Relaxed crystal structures

K2TiGeO5 (P4/nmm), relaxed in r2SCAN:
{"group": "P4/nmm", "origin": 2, "cell": {"a": 6.716, "c": 5.939}, "sites": [["K", "4e", 0, 0, 0.5], ["Ti", "2c", 0.25, 0.25, 0.0548], ["Ge", "2a", 0.75, 0.25, 0], ["O", "8i", 0.25, 0.5322, 0.1642], ["O", "2c", 0.25, 0.25, 0.7676]]}

Cs2TiGeO5 (R3), relaxed in r2SCAN:
{"group": "R3", "cell": {"a": 5.506, "c": 23.436}, "sites": [["Cs", "3a", 0, 0, 0.097], ["Cs", "3a", 0, 0, 0.8843], ["Ti", "3a", 0, 0, 0.6816], ["Ge", "3a", 0, 0, 0.2945], ["O", "3a", 0, 0, 0.7547], ["O", "3a", 0, 0, 0.2219], ["O", "9b", 0.3827, 0.3967, -0.0099]]}

RbNaTiGeO5 (Cmme), relaxed in r2SCAN:
{"group": "Cmme", "cell": {"a": 9.653, "b": 9.319, "c": 5.855}, "sites": [["Na", "4d", 0, 0, 0.5], ["Rb", "4f", 0.25, 0.25, 0.5], ["Ti", "4g", 0, 0.25, 0.0569], ["Ge", "4a", 0.25, 0, 0], ["O", "16o", 0.1366, 0.3962, 0.1675], ["O", "4g", 0, 0.25, 0.7658]]}

KNaTiGeO5 (Cmme), relaxed in r2SCAN:
{"group": "Cmme", "cell": {"a": 9.573, "b": 9.333, "c": 5.607}, "sites": [["Na", "4d", 0, 0, 0.5], ["K", "4f", 0.25, 0.25, 0.5], ["Ti", "4g", 0, 0.25, 0.061], ["Ge", "4a", 0.25, 0, 0], ["O", "16o", 0.1377, 0.3953, 0.176], ["O", "4g", 0, 0.25, 0.7568]]}

KAlTiGeO6 (C2), relaxed in r2SCAN:
{"group": "I2", "cell": {"a": 9.715, "b": 9.771, "c": 9.787, "beta": 90.28}, "sites": [["K", "4c", 0.2198, 0.185, 0.2198], ["Ti", "2b", 0, 0.2146, 0.5], ["Ti", "2b", 0, 0.7162, 0.5], ["Al", "4c", 0.2537, -0.0342, 0.4987], ["Ge", "4c", 0.5026, -0.0347, 0.2587], ["O", "4c", 0.1484, 0.1102, 0.4768], ["O", "4c", 0.153, 0.8163, 0.5011], ["O", "4c", 0.4809, 0.1077, 0.1515], ["O", "4c", 0.4911, 0.8178, 0.8439], ["O", "4c", 0.1528, 0.4511, 0.1545], ["O", "4c", 0.1461, 0.4819, 0.8571]]}

TlAlTiGeO6 (C2), relaxed in r2SCAN:
{"group": "I2", "cell": {"a": 9.379, "b": 9.386, "c": 9.401, "beta": 90}, "sites": [["Tl", "4c", 0.1537, 0.175, 0.1548], ["Ti", "2b", 0, 0.271, 0.5], ["Ti", "2b", 0, 0.7714, 0.5], ["Al", "4c", 0.255, 0.0225, 0.4989], ["Ge", "4c", 0.5037, 0.0216, 0.26], ["O", "4c", 0.1451, 0.1617, 0.4364], ["O", "4c", 0.1506, 0.8748, 0.5445], ["O", "4c", 0.4372, 0.1579, 0.1494], ["O", "4c", 0.4443, 0.8791, 0.8498], ["O", "4c", 0.1435, 0.4576, 0.1457], ["O", "4c", 0.1412, 0.5831, 0.8619]]}

RbNaTiGeO5 (Aem2), relaxed in r2SCAN:
{"group": "Aem2", "cell": {"a": 5.915, "b": 9.612, "c": 9.356}, "sites": [["Rb", "4a", 0, 0, 0], ["Na", "4c", 0.0568, 0.25, 0.2428], ["Ti", "4c", 0.4407, 0.25, 0.5171], ["Ge", "4b", 0.5, 0, 0.2614], ["O", "4c", 0.2716, 0.25, 0.0273], ["O", "8d", 0.3272, 0.1105, 0.6577], ["O", "8d", 0.3394, 0.1147, 0.3664]]}

CsGaTiGeO6 (C2), relaxed in r2SCAN:
{"group": "I2", "cell": {"a": 9.627, "b": 9.515, "c": 9.7, "beta": 88.44}, "sites": [["Cs", "4c", 0.1455, 0.15, 0.1473], ["Ti", "2b", 0, 0.2734, 0.5], ["Ti", "2b", 0, 0.7681, 0.5], ["Ga", "4c", 0.2579, 0.0245, 0.5071], ["Ge", "4c", 0.5101, 0.0225, 0.2575], ["O", "4c", 0.1447, 0.1657, 0.4478], ["O", "4c", 0.1513, 0.8667, 0.5344], ["O", "4c", 0.45, 0.1553, 0.1481], ["O", "4c", 0.4537, 0.8762, 0.8489], ["O", "4c", 0.1289, 0.4665, 0.1379], ["O", "4c", 0.1554, 0.5815, 0.8394]]}

InAlTiGeO6 (C2), relaxed in r2SCAN:
{"group": "I2", "cell": {"a": 9.285, "b": 9.248, "c": 9.299, "beta": 90.16}, "sites": [["In", "4c", 0.1523, 0.18, 0.155], ["Ti", "2b", 0, 0.2769, 0.5], ["Ti", "2b", 0, 0.7768, 0.5], ["Al", "4c", 0.2551, 0.0278, 0.4973], ["Ge", "4c", 0.5019, 0.0271, 0.2606], ["O", "4c", 0.1452, 0.1676, 0.4273], ["O", "4c", 0.1485, 0.8825, 0.5523], ["O", "4c", 0.4278, 0.164, 0.1504], ["O", "4c", 0.4374, 0.8876, 0.8521], ["O", "4c", 0.1449, 0.4523, 0.1469], ["O", "4c", 0.1357, 0.5944, 0.8674]]}

KNaTiGeO5 (P4/nmm), relaxed in r2SCAN:
{"group": "P4/nmm", "origin": 2, "cell": {"a": 6.68, "c": 11.073}, "sites": [["Na", "4d", 0, 0, 0], ["K", "4e", 0, 0, 0.5], ["Ge", "4f", 0.75, 0.25, 0.2306], ["Ti", "2c", 0.25, 0.25, 0.2619], ["Ti", "2c", 0.25, 0.25, 0.8015], ["O", "8i", 0.25, 0.533, 0.32], ["O", "8i", 0.25, 0.5333, 0.8588], ["O", "2c", 0.25, 0.25, 0.1082], ["O", "2c", 0.25, 0.25, 0.6472]]}

KNaTiGeO5 (P1), relaxed in r2SCAN:
{"group": "P1", "cell": {"a": 5.181, "b": 5.249, "c": 7.227, "alpha": 91.32, "beta": 71.31, "gamma": 118.59}, "sites": [["K", "1a", 0.956, 0.978, 0.318], ["Na", "1a", 0.4429, 1.2277, 0.6515], ["Ti", "1a", 0.7913, 0.3836, 0.0705], ["Ge", "1a", 0.5541, 0.7779, 0.8945], ["O", "1a", 0.5508, 0.3002, 0.3126], ["O", "1a", 0.572, 0.8672, 0.6654], ["O", "1a", 0.627, 0.4819, -0.0935], ["O", "1a", 0.8314, 1.0631, -0.019], ["O", "1a", 0.1792, 0.6682, 0.0753]]}
